Relaxed structures: Li2TeF6

Films of Li2TeF6 were cut with (10-10), (11-20) or (10-11) faces. Each has the bulk's composition, and bare surfaces. Indices refer to the conventional cell of the ordered crystal (P-31m). The in-plane lattice was held at the bulk's, and all atoms relaxed.

Li2TeF6 (P-31m), relaxed in PBEsol:
{"group": "P-31m", "cell": {"a": 5.057, "c": 4.702}, "sites": [["F", "6k", 0, 0.3353, 0.2393], ["Li", "2c", "1/3", "2/3", 0], ["Te", "1b", 0, 0, 0.5]]}

Li2TeF6 (P-31m), relaxed in r2SCAN:
{"group": "P-31m", "cell": {"a": 5.021, "c": 4.701}, "sites": [["F", "6k", 0, 0.3372, 0.2386], ["Li", "2c", "1/3", "2/3", 0], ["Te", "1b", 0, 0, 0.5]]}

The (10-10) surface of Li2TeF6 (P-31m), 13.1 Å film, relaxed in PBEsol:
27
Lattice="5.0571 0 0 0 4.7019 0 0 0 24.696" pbc="T T F"
F 1.595 1.277 6.509
F 3.462 3.425 6.509
Li 0 0 6.685
F 4.196 1.093 7.898
F 0.861 3.609 7.898
Te 2.529 2.351 7.972
F 1.633 1.075 9.436
F 3.424 3.627 9.436
Li 0 0 9.483
Li 2.529 0 10.871
F 4.194 1.143 10.873
F 0.863 3.559 10.873
F 1.683 1.113 12.348
Te 0 2.351 12.348
F 3.374 3.588 12.348
Li 2.529 0 13.825
F 4.194 1.143 13.823
F 0.863 3.559 13.823
Li 0 0 15.213
F 1.633 1.075 15.26
F 3.424 3.627 15.26
Te 2.529 2.351 16.724
F 4.196 1.093 16.798
F 0.861 3.609 16.798
Li 0 0 18.011
F 1.595 1.277 18.187
F 3.462 3.425 18.187

The (10-10) surface of Li2TeF6 (P-31m), 13.1 Å film, relaxed in r2SCAN:
27
Lattice="5.0206 0 0 0 4.7007 0 0 0 24.696" pbc="T T F"
F 1.653 1.291 6.581
F 3.367 3.41 6.581
Li 0 0 6.694
F 4.173 1.128 7.841
F 0.848 3.573 7.841
Te 2.51 2.35 8.046
Li 0 0 9.522
F 1.569 0.992 9.459
F 3.452 3.709 9.459
Li 2.51 0 10.874
F 4.137 1.174 10.862
F 0.883 3.527 10.862
F 1.665 1.089 12.348
Te 0 2.35 12.348
F 3.356 3.612 12.348
Li 2.51 0 13.822
F 4.137 1.174 13.834
F 0.883 3.527 13.834
Li 0 0 15.174
F 1.569 0.992 15.237
F 3.452 3.709 15.237
Te 2.51 2.35 16.65
F 4.173 1.128 16.855
F 0.848 3.573 16.855
Li 0 0 18.002
F 1.653 1.291 18.115
F 3.367 3.41 18.115

The (11-20) surface of Li2TeF6 (P-31m), 10.1 Å film, relaxed in PBEsol:
36
Lattice="8.7591 0 0 0 4.7019 0 0 0 22.2812" pbc="T T F"
F 3.007 2.985 6.162
F 5.752 2.985 6.162
F 0 4.039 6.41
Te 4.38 1.673 6.711
Li 1.551 3.944 7.087
Li 7.208 3.944 7.087
F 2.922 0.684 7.729
F 5.837 0.684 7.729
F 4.38 2.715 8.27
F 0 1.412 8.51
F 1.492 3.487 9.022
F 7.267 3.487 9.022
Li 2.769 0.134 9.679
Li 5.99 0.134 9.679
Te 0 2.487 10.066
F 4.38 0.732 10.242
F 1.462 1.179 10.67
F 7.297 1.179 10.67
F 2.917 3.523 11.612
F 5.842 3.523 11.612
F 0 3.97 12.039
Te 4.38 2.215 12.215
Li 1.611 4.568 12.602
Li 7.149 4.568 12.602
F 2.888 1.215 13.259
F 5.871 1.215 13.259
F 4.38 3.29 13.771
F 0 1.987 14.011
F 1.457 4.018 14.553
F 7.302 4.018 14.553
Li 2.828 0.758 15.195
Li 5.931 0.758 15.195
Te 0 3.029 15.57
F 4.38 0.663 15.871
F 1.372 1.717 16.119
F 7.387 1.717 16.119

The (10-11) surface of Li2TeF6 (P-31m), 9.6 Å film, relaxed in PBEsol:
27
Lattice="5.0571 0 0 -2.5285 6.4256 0 0 0 21.9987" pbc="T T F"
F -0.776 4.237 6.58
F 1.811 1.02 6.714
Li 0.172 5.723 7.198
Te 0.181 2.047 7.323
F 4.464 0.102 7.526
F 1.433 3.584 7.566
Li 3.047 4.471 7.881
F 3.752 2.632 8.585
F 0.925 1.636 9.042
F -0.656 5.338 9.026
Li 2.714 2.473 10.172
F 1.695 4.159 10.327
F 3.34 0.673 10.764
Te 0 5.161 10.999
F -0.812 3.223 11.235
F -1.695 6.162 11.671
Li -0.186 1.423 11.827
F 1.604 2.259 12.957
F 0.656 4.983 12.973
F 3.833 1.264 13.414
Li 2.01 5.851 14.117
F 1.096 0.312 14.433
F 3.122 3.793 14.473
Te 2.347 1.849 14.675
Li -0.172 4.598 14.8
F 0.718 2.875 15.284
F 0.776 6.085 15.419

The (10-11) surface of Li2TeF6 (P-31m), 9.6 Å film, relaxed in r2SCAN:
27
Lattice="5.0206 0 0 -2.5103 6.4032 0 0 0 21.9987" pbc="T T F"
F -0.898 4.281 6.604
F 1.791 1.007 6.849
Li 0.119 5.654 7.246
Te 0.128 1.983 7.383
F 1.311 3.546 7.625
F 4.415 0.038 7.652
Li 2.923 4.507 7.917
F 3.682 2.615 8.61
F -0.684 5.32 9.045
F 0.851 1.617 9.106
Li 2.684 2.475 10.217
F 1.703 4.16 10.303
F 3.301 0.684 10.758
Te 0 5.143 10.999
F -0.791 3.198 11.241
F -1.703 6.126 11.696
Li -0.174 1.407 11.782
F 1.659 2.265 12.893
F 0.684 4.966 12.953
F 3.849 1.267 13.389
Li 2.098 5.778 14.082
F 3.116 3.844 14.346
F 1.199 0.336 14.374
Te 2.383 1.899 14.615
Li -0.119 4.632 14.753
F 0.719 2.876 15.15
F 0.898 6.005 15.395
